Relaxed structures from a DFT study of an adlayer of IrCp on Al/Ir-terminated IrAl(110)

They can include metastable forms and reference structures, such as a clean host or a free molecule. Learned potentials proposed many of the starting structures, and made any amorphous part.

A slab (Al56C5H5Ir57), relaxed in rev-vdW-DF2 with the first 56 atoms held:
123
Lattice="14.7277 0 0 -4.9092 12.1497 0 0 0 25" pbc="T T F"
Al 3.682 0 6
Al 11.046 0 6
Ir 1.227 0.868 6
Ir 8.591 0.868 6
Al 6.137 1.736 6
Al 13.5 1.736 6
Ir 3.682 2.603 6
Ir 11.046 2.603 6
Al 1.227 3.471 6
Al 8.591 3.471 6
Ir -1.227 4.339 6
Ir 6.137 4.339 6
Al 3.682 5.207 6
Al 11.046 5.207 6
Ir 1.227 6.075 6
Ir 8.591 6.075 6
Al -1.227 6.943 6
Al 6.137 6.943 6
Ir 3.682 7.811 6
Ir 11.046 7.811 6
Al 1.227 8.678 6
Al 8.591 8.678 6
Ir -1.227 9.546 6
Ir 6.137 9.546 6
Al -3.682 10.414 6
Al 3.682 10.414 6
Ir 1.227 11.282 6
Ir 8.591 11.282 6
Al 0 0 8.126
Al 7.364 0 8.126
Ir 4.909 0.868 8.126
Ir 12.273 0.868 8.126
Al 2.455 1.736 8.126
Al 9.819 1.736 8.126
Ir 0 2.603 8.126
Ir 7.364 2.603 8.126
Al 4.909 3.471 8.126
Al 12.273 3.471 8.126
Ir 2.455 4.339 8.126
Ir 9.819 4.339 8.126
Al 0 5.207 8.126
Al 7.364 5.207 8.126
Ir -2.455 6.075 8.126
Ir 4.909 6.075 8.126
Al 2.455 6.943 8.126
Al 9.819 6.943 8.126
Ir 0 7.811 8.126
Ir 7.364 7.811 8.126
Al -2.455 8.678 8.126
Al 4.909 8.678 8.126
Ir 2.455 9.546 8.126
Ir 9.819 9.546 8.126
Al 0 10.414 8.126
Al 7.364 10.414 8.126
Ir -2.455 11.282 8.126
Ir 4.909 11.282 8.126
Ir 1.227 0.868 10.195
Ir 8.588 0.86 10.197
Ir 3.683 2.604 10.197
Ir 11.024 2.626 10.216
Al 8.57 3.456 10.222
Ir 6.13 4.34 10.197
Ir -1.24 4.362 10.215
Ir 8.605 6.049 10.216
Ir 1.234 6.074 10.197
Al -1.209 6.956 10.225
Ir 3.681 7.809 10.197
Ir 11.065 7.79 10.216
Ir 6.136 9.547 10.195
Ir -1.224 9.554 10.196
Ir 1.227 11.282 10.198
Ir 8.592 11.282 10.195
Al 3.681 0.005 10.267
Al 11.047 0.003 10.265
Al 6.135 1.735 10.269
Al 13.495 1.74 10.272
Al 1.224 3.47 10.267
Al 3.682 5.207 10.266
Al 11.047 5.208 10.276
Al 6.141 6.944 10.267
Al 1.229 8.679 10.269
Al 8.595 8.674 10.272
Al -3.682 10.412 10.265
Al 3.682 10.409 10.267
Ir 4.914 0.869 12.274
Ir 12.264 0.865 12.275
Ir 0.003 2.608 12.276
Ir 7.397 2.627 12.259
Ir 2.464 4.334 12.273
Ir 9.813 4.337 12.326
Ir -2.451 6.076 12.325
Ir 4.901 6.08 12.274
Ir -0.033 7.787 12.259
Ir 7.362 7.806 12.276
Ir 2.449 9.544 12.274
Ir 9.829 9.551 12.275
Ir -2.453 11.292 12.273
Ir 4.908 11.273 12.273
Al 7.366 0.005 12.495
Al 14.724 0.004 12.498
Al 2.454 1.736 12.507
Al 9.825 1.712 12.496
Al 4.918 3.47 12.496
Al 0.022 5.192 12.496
Al 7.343 5.223 12.496
Al 2.445 6.943 12.496
Al -2.458 8.703 12.497
Al 4.91 8.679 12.507
Al -0.003 10.408 12.496
Al 7.368 10.411 12.498
Al 12.309 3.421 12.587
Al 9.786 6.997 12.585
Ir 11.017 5.189 14.366
H 10.782 7.512 16.135
H 12.636 3.546 16.165
C 10.464 4.152 16.242
C 11.894 4.341 16.197
C 9.86 5.447 16.214
H 8.794 5.661 16.214
C 12.175 5.748 16.2
H -1.568 6.207 16.163
C 10.921 6.434 16.177
H 9.944 3.198 16.261

A slab (Al56C5H5Ir57), relaxed in rev-vdW-DF2 with the first 56 atoms held:
123
Lattice="14.7277 0 0 -4.9092 12.1497 0 0 0 25" pbc="T T F"
Al 3.682 0 6
Al 11.046 0 6
Ir 1.227 0.868 6
Ir 8.591 0.868 6
Al 6.137 1.736 6
Al 13.5 1.736 6
Ir 3.682 2.603 6
Ir 11.046 2.603 6
Al 1.227 3.471 6
Al 8.591 3.471 6
Ir -1.227 4.339 6
Ir 6.137 4.339 6
Al 3.682 5.207 6
Al 11.046 5.207 6
Ir 1.227 6.075 6
Ir 8.591 6.075 6
Al -1.227 6.943 6
Al 6.137 6.943 6
Ir 3.682 7.811 6
Ir 11.046 7.811 6
Al 1.227 8.678 6
Al 8.591 8.678 6
Ir -1.227 9.546 6
Ir 6.137 9.546 6
Al -3.682 10.414 6
Al 3.682 10.414 6
Ir 1.227 11.282 6
Ir 8.591 11.282 6
Al 0 0 8.126
Al 7.364 0 8.126
Ir 4.909 0.868 8.126
Ir 12.273 0.868 8.126
Al 2.455 1.736 8.126
Al 9.819 1.736 8.126
Ir 0 2.603 8.126
Ir 7.364 2.603 8.126
Al 4.909 3.471 8.126
Al 12.273 3.471 8.126
Ir 2.455 4.339 8.126
Ir 9.819 4.339 8.126
Al 0 5.207 8.126
Al 7.364 5.207 8.126
Ir -2.455 6.075 8.126
Ir 4.909 6.075 8.126
Al 2.455 6.943 8.126
Al 9.819 6.943 8.126
Ir 0 7.811 8.126
Ir 7.364 7.811 8.126
Al -2.455 8.678 8.126
Al 4.909 8.678 8.126
Ir 2.455 9.546 8.126
Ir 9.819 9.546 8.126
Al 0 10.414 8.126
Al 7.364 10.414 8.126
Ir -2.455 11.282 8.126
Ir 4.909 11.282 8.126
Ir 1.224 0.86 10.196
Ir 8.592 0.867 10.195
Ir 3.663 2.623 10.215
Ir 11.047 2.604 10.197
Al 1.209 3.458 10.224
Ir -1.234 4.34 10.197
Ir 6.123 4.365 10.216
Ir 1.24 6.051 10.215
Ir 8.598 6.074 10.197
Al 6.157 6.958 10.223
Ir 3.703 7.789 10.216
Ir 11.044 7.81 10.197
Ir -1.227 9.546 10.195
Ir 6.14 9.554 10.197
Ir 1.227 11.282 10.195
Ir 8.591 11.282 10.198
Al 3.682 0.002 10.265
Al 11.046 0.005 10.267
Al 6.132 1.74 10.272
Al 13.499 1.735 10.269
Al 8.586 3.47 10.267
Al 3.681 5.206 10.277
Al 11.046 5.207 10.266
Al -1.223 6.944 10.267
Al 1.232 8.674 10.272
Al 8.593 8.679 10.269
Al -3.682 10.409 10.267
Al 3.681 10.411 10.265
Ir 4.899 0.864 12.275
Ir 12.278 0.87 12.274
Ir 0.034 2.627 12.259
Ir 7.366 2.608 12.276
Ir 2.45 4.338 12.324
Ir 9.826 4.334 12.274
Ir 4.913 6.077 12.327
Ir 12.264 6.08 12.273
Ir -0.003 7.806 12.276
Ir 7.331 7.787 12.259
Ir 2.464 9.55 12.275
Ir 9.814 9.545 12.274
Ir -2.456 11.272 12.273
Ir 4.91 11.291 12.273
Al 0.003 0.006 12.496
Al 7.36 0.004 12.498
Al 2.459 1.711 12.497
Al 9.818 1.735 12.507
Al 12.282 3.471 12.496
Al -0.022 5.221 12.497
Al 7.384 5.191 12.496
Al 9.809 6.944 12.496
Al -2.454 8.678 12.507
Al 4.904 8.702 12.497
Al 0.004 10.41 12.499
Al 7.361 10.409 12.495
Al 4.942 3.418 12.588
Al 2.419 6.994 12.585
Ir 3.702 5.217 14.366
H 1.569 6.155 16.14
H 4.775 3.174 16.163
H 2.081 3.491 16.162
C 4.246 4.124 16.195
C 2.82 4.287 16.199
C 4.864 5.426 16.243
C 2.552 5.691 16.179
C 3.817 6.398 16.215
H 3.941 7.478 16.215
H 5.932 5.629 16.259

A slab (Al56C5H5Ir57), relaxed in rev-vdW-DF2 with the first 56 atoms held:
123
Lattice="14.7277 0 0 -4.9092 12.1497 0 0 0 25" pbc="T T F"
Al 3.682 0 6
Al 11.046 0 6
Ir 1.227 0.868 6
Ir 8.591 0.868 6
Al 6.137 1.736 6
Al 13.5 1.736 6
Ir 3.682 2.603 6
Ir 11.046 2.603 6
Al 1.227 3.471 6
Al 8.591 3.471 6
Ir -1.227 4.339 6
Ir 6.137 4.339 6
Al 3.682 5.207 6
Al 11.046 5.207 6
Ir 1.227 6.075 6
Ir 8.591 6.075 6
Al -1.227 6.943 6
Al 6.137 6.943 6
Ir 3.682 7.811 6
Ir 11.046 7.811 6
Al 1.227 8.678 6
Al 8.591 8.678 6
Ir -1.227 9.546 6
Ir 6.137 9.546 6
Al -3.682 10.414 6
Al 3.682 10.414 6
Ir 1.227 11.282 6
Ir 8.591 11.282 6
Al 0 0 8.126
Al 7.364 0 8.126
Ir 4.909 0.868 8.126
Ir 12.273 0.868 8.126
Al 2.455 1.736 8.126
Al 9.819 1.736 8.126
Ir 0 2.603 8.126
Ir 7.364 2.603 8.126
Al 4.909 3.471 8.126
Al 12.273 3.471 8.126
Ir 2.455 4.339 8.126
Ir 9.819 4.339 8.126
Al 0 5.207 8.126
Al 7.364 5.207 8.126
Ir -2.455 6.075 8.126
Ir 4.909 6.075 8.126
Al 2.455 6.943 8.126
Al 9.819 6.943 8.126
Ir 0 7.811 8.126
Ir 7.364 7.811 8.126
Al -2.455 8.678 8.126
Al 4.909 8.678 8.126
Ir 2.455 9.546 8.126
Ir 9.819 9.546 8.126
Al 0 10.414 8.126
Al 7.364 10.414 8.126
Ir -2.455 11.282 8.126
Ir 4.909 11.282 8.126
Ir 1.241 0.844 10.215
Ir 8.598 0.867 10.197
Al 6.157 1.75 10.223
Ir 3.703 2.582 10.216
Ir 11.045 2.603 10.197
Ir -1.228 4.34 10.195
Ir 6.14 4.347 10.197
Ir 1.227 6.075 10.195
Ir 8.591 6.075 10.198
Ir 3.682 7.81 10.195
Ir 11.042 7.803 10.197
Ir 6.138 9.547 10.197
Ir -1.247 9.566 10.215
Al -3.701 10.4 10.225
Ir 1.214 11.307 10.215
Ir 8.585 11.283 10.197
Al 3.682 -0.001 10.277
Al 11.046 0 10.266
Al 13.505 1.737 10.266
Al 1.232 3.467 10.272
Al 8.593 3.472 10.269
Al 3.681 5.205 10.265
Al 11.046 5.202 10.267
Al -1.227 6.945 10.265
Al 6.136 6.948 10.267
Al 1.223 8.683 10.272
Al 8.59 8.678 10.269
Al 3.678 10.412 10.267
Ir 4.915 0.869 12.325
Ir 12.265 0.873 12.273
Ir -0.003 2.599 12.276
Ir 7.33 2.58 12.259
Ir 2.465 4.343 12.275
Ir 9.813 4.338 12.274
Ir 4.91 6.084 12.273
Ir 12.272 6.066 12.273
Ir -0.01 7.807 12.275
Ir 7.369 7.813 12.274
Ir 2.456 9.551 12.276
Ir 9.852 9.569 12.26
Ir -2.457 11.28 12.326
Ir 4.918 11.277 12.274
Al 14.707 0.014 12.497
Al 9.809 1.736 12.496
Al 4.904 3.495 12.496
Al 12.273 3.472 12.507
Al 0.004 5.203 12.498
Al 7.361 5.201 12.495
Al 2.45 6.947 12.498
Al 9.822 6.949 12.495
Al -2.45 8.655 12.498
Al 4.908 8.678 12.507
Al 7.373 10.414 12.496
Al 2.475 12.134 12.497
Al 2.418 1.789 12.585
Al 0.033 10.362 12.588
Ir 3.69 0.021 14.367
H 1.55 0.943 16.14
C 4.863 0.293 16.232
C 2.544 0.503 16.179
H 5.925 0.523 16.235
C 3.793 1.239 16.192
H 3.892 2.321 16.169
H -0.081 10.189 16.192
H -2.783 10.441 16.207
C -0.633 11.127 16.212
C -2.064 11.256 16.222

A slab (Al56C5H5Ir57), relaxed in rev-vdW-DF2 with the first 56 atoms held:
123
Lattice="14.7277 0 0 -4.9092 12.1497 0 0 0 25" pbc="T T F"
Al 3.682 0 6
Al 11.046 0 6
Ir 1.227 0.868 6
Ir 8.591 0.868 6
Al 6.137 1.736 6
Al 13.5 1.736 6
Ir 3.682 2.603 6
Ir 11.046 2.603 6
Al 1.227 3.471 6
Al 8.591 3.471 6
Ir -1.227 4.339 6
Ir 6.137 4.339 6
Al 3.682 5.207 6
Al 11.046 5.207 6
Ir 1.227 6.075 6
Ir 8.591 6.075 6
Al -1.227 6.943 6
Al 6.137 6.943 6
Ir 3.682 7.811 6
Ir 11.046 7.811 6
Al 1.227 8.678 6
Al 8.591 8.678 6
Ir -1.227 9.546 6
Ir 6.137 9.546 6
Al -3.682 10.414 6
Al 3.682 10.414 6
Ir 1.227 11.282 6
Ir 8.591 11.282 6
Al 0 0 8.126
Al 7.364 0 8.126
Ir 4.909 0.868 8.126
Ir 12.273 0.868 8.126
Al 2.455 1.736 8.126
Al 9.819 1.736 8.126
Ir 0 2.603 8.126
Ir 7.364 2.603 8.126
Al 4.909 3.471 8.126
Al 12.273 3.471 8.126
Ir 2.455 4.339 8.126
Ir 9.819 4.339 8.126
Al 0 5.207 8.126
Al 7.364 5.207 8.126
Ir -2.455 6.075 8.126
Ir 4.909 6.075 8.126
Al 2.455 6.943 8.126
Al 9.819 6.943 8.126
Ir 0 7.811 8.126
Ir 7.364 7.811 8.126
Al -2.455 8.678 8.126
Al 4.909 8.678 8.126
Ir 2.455 9.546 8.126
Ir 9.819 9.546 8.126
Al 0 10.414 8.126
Al 7.364 10.414 8.126
Ir -2.455 11.282 8.126
Ir 4.909 11.282 8.126
Ir 1.227 0.868 10.195
Ir 8.588 0.86 10.197
Ir 3.683 2.604 10.197
Ir 11.025 2.624 10.215
Al 8.571 3.457 10.224
Ir 6.13 4.34 10.197
Ir -1.24 4.363 10.214
Ir 8.605 6.05 10.216
Ir 1.234 6.074 10.197
Al -1.208 6.957 10.224
Ir 3.681 7.81 10.197
Ir 11.066 7.79 10.216
Ir 6.136 9.547 10.195
Ir -1.224 9.554 10.197
Ir 1.227 11.282 10.198
Ir 8.591 11.282 10.195
Al 3.682 0.005 10.267
Al 11.046 0.003 10.265
Al 6.135 1.735 10.269
Al 13.496 1.74 10.272
Al 1.223 3.47 10.267
Al 3.682 5.207 10.266
Al 11.047 5.207 10.277
Al 6.141 6.944 10.266
Al 1.229 8.679 10.269
Al 8.595 8.674 10.272
Al -3.682 10.412 10.265
Al 3.682 10.409 10.267
Ir 4.914 0.869 12.274
Ir 12.264 0.865 12.275
Ir 0.002 2.608 12.276
Ir 7.397 2.627 12.259
Ir 2.463 4.334 12.273
Ir 9.816 4.337 12.326
Ir -2.45 6.075 12.325
Ir 4.901 6.08 12.274
Ir -0.033 7.787 12.259
Ir 7.36 7.806 12.276
Ir 2.449 9.544 12.274
Ir 9.829 9.552 12.275
Ir -2.453 11.291 12.273
Ir 4.908 11.273 12.273
Al 7.367 0.005 12.495
Al 14.724 0.004 12.499
Al 2.454 1.736 12.507
Al 9.824 1.713 12.498
Al 4.918 3.471 12.496
Al 0.021 5.191 12.497
Al 7.343 5.222 12.496
Al 2.445 6.943 12.496
Al -2.459 8.702 12.497
Al 4.909 8.679 12.507
Al -0.004 10.408 12.495
Al 7.368 10.411 12.498
Al 12.306 3.421 12.588
Al 9.783 6.998 12.585
Ir 11.027 5.224 14.366
H 11.033 7.563 16.13
H 9.66 3.386 16.244
H 12.374 3.393 16.207
C 10.297 4.267 16.238
C 11.736 4.275 16.22
C 9.863 5.627 16.183
C 12.194 5.639 16.221
H -1.499 5.969 16.208
H 8.832 5.971 16.152
C 11.038 6.476 16.172

A slab (Al56C5H5Ir57), relaxed in rev-vdW-DF2 with the first 56 atoms held:
123
Lattice="14.7277 0 0 -4.9092 12.1497 0 0 0 25" pbc="T T F"
Al 3.682 0 6
Al 11.046 0 6
Ir 1.227 0.868 6
Ir 8.591 0.868 6
Al 6.137 1.736 6
Al 13.5 1.736 6
Ir 3.682 2.603 6
Ir 11.046 2.603 6
Al 1.227 3.471 6
Al 8.591 3.471 6
Ir -1.227 4.339 6
Ir 6.137 4.339 6
Al 3.682 5.207 6
Al 11.046 5.207 6
Ir 1.227 6.075 6
Ir 8.591 6.075 6
Al -1.227 6.943 6
Al 6.137 6.943 6
Ir 3.682 7.811 6
Ir 11.046 7.811 6
Al 1.227 8.678 6
Al 8.591 8.678 6
Ir -1.227 9.546 6
Ir 6.137 9.546 6
Al -3.682 10.414 6
Al 3.682 10.414 6
Ir 1.227 11.282 6
Ir 8.591 11.282 6
Al 0 0 8.126
Al 7.364 0 8.126
Ir 4.909 0.868 8.126
Ir 12.273 0.868 8.126
Al 2.455 1.736 8.126
Al 9.819 1.736 8.126
Ir 0 2.603 8.126
Ir 7.364 2.603 8.126
Al 4.909 3.471 8.126
Al 12.273 3.471 8.126
Ir 2.455 4.339 8.126
Ir 9.819 4.339 8.126
Al 0 5.207 8.126
Al 7.364 5.207 8.126
Ir -2.455 6.075 8.126
Ir 4.909 6.075 8.126
Al 2.455 6.943 8.126
Al 9.819 6.943 8.126
Ir 0 7.811 8.126
Ir 7.364 7.811 8.126
Al -2.455 8.678 8.126
Al 4.909 8.678 8.126
Ir 2.455 9.546 8.126
Ir 9.819 9.546 8.126
Al 0 10.414 8.126
Al 7.364 10.414 8.126
Ir -2.455 11.282 8.126
Ir 4.909 11.282 8.126
Ir 1.23 0.871 10.193
Ir 8.603 0.852 10.21
Ir 3.684 2.6 10.194
Ir 11.044 2.606 10.196
Ir -1.23 4.346 10.194
Ir 6.139 4.339 10.198
Ir 1.225 6.073 10.194
Ir 8.58 6.089 10.204
Ir 3.678 7.807 10.197
Ir 11.037 7.812 10.194
Al 1.213 8.672 10.25
Ir -1.229 9.547 10.194
Ir 6.139 9.543 10.211
Ir 1.232 11.282 10.193
Ir 8.595 11.287 10.197
Al 3.687 -0.001 10.263
Al 11.042 -0.001 10.298
Al 6.141 1.734 10.268
Al 13.512 1.752 10.252
Al 1.228 3.473 10.259
Al 8.591 3.47 10.265
Al 3.673 5.195 10.255
Al 11.041 5.208 10.268
Al -1.234 6.946 10.263
Al 6.145 6.946 10.3
Al 8.582 8.673 10.302
Al -3.672 10.42 10.252
Al 3.687 10.417 10.299
Ir 4.908 0.86 12.272
Ir 12.313 0.954 12.263
Ir 0.013 2.63 12.27
Ir 7.368 2.598 12.274
Ir 2.443 4.324 12.271
Ir 9.811 4.344 12.273
Ir 4.872 6.007 12.265
Ir -2.459 6.088 12.272
Ir -0.017 7.806 12.27
Ir 7.339 7.839 12.349
Ir 2.364 9.535 12.265
Ir 9.891 9.564 12.267
Ir 4.936 11.249 12.328
Ir -2.448 11.293 12.27
Al 0.052 0.051 12.508
Al 2.46 1.735 12.517
Al 9.822 1.723 12.473
Al 4.899 3.433 12.515
Al 12.283 3.52 12.518
Al -0.009 5.215 12.518
Al 7.365 5.22 12.468
Al 2.397 6.901 12.507
Al 9.8 6.949 12.467
Al 4.695 8.559 12.463
Al -2.428 8.684 12.525
Al -0.038 10.415 12.527
Al 7.547 10.579 12.465
Al 2.467 12.14 12.474
Ir 6.179 9.476 14.135
H 5.136 11.622 15.947
C 5.949 8.344 16.025
C 7.235 8.979 16.031
H 3.868 9.229 15.975
C 4.944 9.382 15.988
C 7.023 10.404 16.009
C 5.613 10.647 15.985
H 7.799 11.165 15.998
H 5.762 7.274 16.052
H 8.199 8.48 16.062

A slab (Al56C10H10Ir58), relaxed in rev-vdW-DF2 with the first 56 atoms held:
134
Lattice="14.7277 0 0 -4.9092 12.1497 0 0 0 25" pbc="T T F"
Al 3.682 0 6
Al 11.046 0 6
Ir 1.227 0.868 6
Ir 8.591 0.868 6
Al 6.137 1.736 6
Al 13.5 1.736 6
Ir 3.682 2.603 6
Ir 11.046 2.603 6
Al 1.227 3.471 6
Al 8.591 3.471 6
Ir -1.227 4.339 6
Ir 6.137 4.339 6
Al 3.682 5.207 6
Al 11.046 5.207 6
Ir 1.227 6.075 6
Ir 8.591 6.075 6
Al -1.227 6.943 6
Al 6.137 6.943 6
Ir 3.682 7.811 6
Ir 11.046 7.811 6
Al 1.227 8.678 6
Al 8.591 8.678 6
Ir -1.227 9.546 6
Ir 6.137 9.546 6
Al -3.682 10.414 6
Al 3.682 10.414 6
Ir 1.227 11.282 6
Ir 8.591 11.282 6
Al 0 0 8.126
Al 7.364 0 8.126
Ir 4.909 0.868 8.126
Ir 12.273 0.868 8.126
Al 2.455 1.736 8.126
Al 9.819 1.736 8.126
Ir 0 2.603 8.126
Ir 7.364 2.603 8.126
Al 4.909 3.471 8.126
Al 12.273 3.471 8.126
Ir 2.455 4.339 8.126
Ir 9.819 4.339 8.126
Al 0 5.207 8.126
Al 7.364 5.207 8.126
Ir -2.455 6.075 8.126
Ir 4.909 6.075 8.126
Al 2.455 6.943 8.126
Al 9.819 6.943 8.126
Ir 0 7.811 8.126
Ir 7.364 7.811 8.126
Al -2.455 8.678 8.126
Al 4.909 8.678 8.126
Ir 2.455 9.546 8.126
Ir 9.819 9.546 8.126
Al 0 10.414 8.126
Al 7.364 10.414 8.126
Ir -2.455 11.282 8.126
Ir 4.909 11.282 8.126
Ir 1.223 0.86 10.197
Ir 8.588 0.861 10.197
Ir 3.662 2.623 10.216
Ir 11.026 2.625 10.217
Al 1.203 3.456 10.223
Al 8.566 3.456 10.223
Ir -1.247 4.364 10.216
Ir 6.118 4.364 10.215
Ir 1.247 6.05 10.216
Ir 8.61 6.051 10.215
Al -1.203 6.958 10.223
Al 6.161 6.958 10.223
Ir 3.702 7.788 10.218
Ir 11.065 7.79 10.216
Ir -1.223 9.554 10.197
Ir 6.14 9.553 10.197
Ir 1.227 11.283 10.197
Ir 8.591 11.282 10.197
Al 3.682 0.007 10.264
Al 11.046 0.007 10.264
Al 6.13 1.74 10.272
Al 13.494 1.739 10.273
Al 3.682 5.206 10.272
Al 11.045 5.208 10.272
Al 1.234 8.675 10.273
Al 8.598 8.675 10.273
Al -3.682 10.406 10.264
Al 3.682 10.407 10.264
Ir 4.904 0.868 12.276
Ir 12.266 0.866 12.276
Ir 0.036 2.632 12.263
Ir 7.396 2.632 12.263
Ir 2.462 4.334 12.322
Ir 9.823 4.338 12.323
Ir 4.904 6.075 12.324
Ir 12.266 6.079 12.323
Ir -0.036 7.783 12.263
Ir 7.331 7.782 12.263
Ir 2.462 9.55 12.276
Ir 9.824 9.547 12.276
Ir -2.455 11.282 12.274
Ir 4.909 11.282 12.274
Al -0.001 0.008 12.489
Al 7.363 0.009 12.49
Al 2.46 1.714 12.502
Al 9.822 1.714 12.501
Al 0 5.207 12.489
Al 7.363 5.207 12.491
Al -2.461 8.7 12.502
Al 4.905 8.699 12.5
Al 0.002 10.406 12.489
Al 7.365 10.405 12.49
Al 4.949 3.423 12.579
Al 12.317 3.418 12.575
Al 2.41 6.998 12.574
Al 9.778 6.992 12.579
Ir 3.664 5.244 14.373
Ir 11.056 5.184 14.373
H 10.98 2.857 16.145
H -1.487 4.362 16.134
H 1.448 6.048 16.101
H 3.692 7.576 16.137
H 2.2 3.437 16.207
H 4.909 3.366 16.233
C 11.018 3.943 16.183
C 2.861 4.3 16.224
C 4.299 4.267 16.236
H 8.849 4.535 16.231
C 12.224 4.748 16.178
C 9.896 4.827 16.235
C 4.796 5.618 16.249
C 2.467 5.673 16.161
C 11.845 6.125 16.232
C 10.407 6.173 16.224
C 3.665 6.49 16.178
H -2.214 6.982 16.223
H 9.805 7.08 16.21
H 5.84 5.921 16.26

A slab (Al56C10H10Ir58), relaxed in rev-vdW-DF2 with the first 56 atoms held:
134
Lattice="14.7277 0 0 -4.9092 12.1497 0 0 0 25" pbc="T T F"
Al 3.682 0 6
Al 11.046 0 6
Ir 1.227 0.868 6
Ir 8.591 0.868 6
Al 6.137 1.736 6
Al 13.5 1.736 6
Ir 3.682 2.603 6
Ir 11.046 2.603 6
Al 1.227 3.471 6
Al 8.591 3.471 6
Ir -1.227 4.339 6
Ir 6.137 4.339 6
Al 3.682 5.207 6
Al 11.046 5.207 6
Ir 1.227 6.075 6
Ir 8.591 6.075 6
Al -1.227 6.943 6
Al 6.137 6.943 6
Ir 3.682 7.811 6
Ir 11.046 7.811 6
Al 1.227 8.678 6
Al 8.591 8.678 6
Ir -1.227 9.546 6
Ir 6.137 9.546 6
Al -3.682 10.414 6
Al 3.682 10.414 6
Ir 1.227 11.282 6
Ir 8.591 11.282 6
Al 0 0 8.126
Al 7.364 0 8.126
Ir 4.909 0.868 8.126
Ir 12.273 0.868 8.126
Al 2.455 1.736 8.126
Al 9.819 1.736 8.126
Ir 0 2.603 8.126
Ir 7.364 2.603 8.126
Al 4.909 3.471 8.126
Al 12.273 3.471 8.126
Ir 2.455 4.339 8.126
Ir 9.819 4.339 8.126
Al 0 5.207 8.126
Al 7.364 5.207 8.126
Ir -2.455 6.075 8.126
Ir 4.909 6.075 8.126
Al 2.455 6.943 8.126
Al 9.819 6.943 8.126
Ir 0 7.811 8.126
Ir 7.364 7.811 8.126
Al -2.455 8.678 8.126
Al 4.909 8.678 8.126
Ir 2.455 9.546 8.126
Ir 9.819 9.546 8.126
Al 0 10.414 8.126
Al 7.364 10.414 8.126
Ir -2.455 11.282 8.126
Ir 4.909 11.282 8.126
Ir 1.224 0.86 10.197
Ir 8.587 0.86 10.197
Ir 3.662 2.625 10.217
Ir 11.027 2.623 10.215
Al 1.202 3.456 10.223
Al 8.567 3.456 10.223
Ir -1.246 4.364 10.215
Ir 6.117 4.364 10.216
Ir 1.246 6.051 10.215
Ir 8.611 6.051 10.216
Al -1.202 6.958 10.224
Al 6.161 6.958 10.223
Ir 3.701 7.79 10.216
Ir 11.065 7.788 10.218
Ir -1.224 9.553 10.197
Ir 6.14 9.554 10.197
Ir 1.227 11.282 10.197
Ir 8.591 11.283 10.197
Al 3.682 0.007 10.264
Al 11.046 0.007 10.264
Al 6.13 1.739 10.273
Al 13.494 1.74 10.272
Al 3.681 5.208 10.273
Al 11.046 5.205 10.273
Al 1.234 8.675 10.273
Al 8.598 8.675 10.273
Al -3.682 10.406 10.264
Al 3.682 10.406 10.264
Ir 4.902 0.866 12.276
Ir 12.268 0.868 12.276
Ir 0.032 2.632 12.262
Ir 7.4 2.632 12.262
Ir 2.459 4.338 12.323
Ir 9.826 4.332 12.322
Ir 4.902 6.08 12.323
Ir 12.269 6.075 12.324
Ir -0.032 7.782 12.263
Ir 7.328 7.783 12.263
Ir 2.461 9.547 12.276
Ir 9.825 9.549 12.276
Ir -2.455 11.282 12.274
Ir 4.909 11.282 12.274
Al -0.001 0.009 12.49
Al 7.362 0.009 12.489
Al 2.458 1.715 12.501
Al 9.824 1.714 12.502
Al 0 5.207 12.492
Al 7.364 5.207 12.489
Al -2.459 8.699 12.499
Al 4.903 8.7 12.502
Al 0.001 10.405 12.49
Al 7.365 10.406 12.489
Al 4.954 3.418 12.576
Al 12.312 3.424 12.579
Al 2.415 6.992 12.579
Al 9.773 6.998 12.576
Ir 3.694 5.181 14.372
Ir 11.024 5.25 14.372
H 3.627 2.854 16.145
H 5.885 4.363 16.126
H 8.822 6.108 16.093
H 11.102 7.582 16.136
H 12.217 3.343 16.238
H 9.51 3.48 16.204
C 3.663 3.94 16.183
C 10.192 4.326 16.222
C 11.629 4.258 16.238
H 1.493 4.528 16.238
C 4.868 4.747 16.174
C 2.54 4.822 16.238
C 9.832 5.708 16.156
C 4.486 6.124 16.229
C 3.048 6.169 16.226
C 11.049 6.497 16.177
H 5.154 6.981 16.218
H 2.445 7.075 16.214
C 12.158 5.598 16.251
H -1.519 5.875 16.265
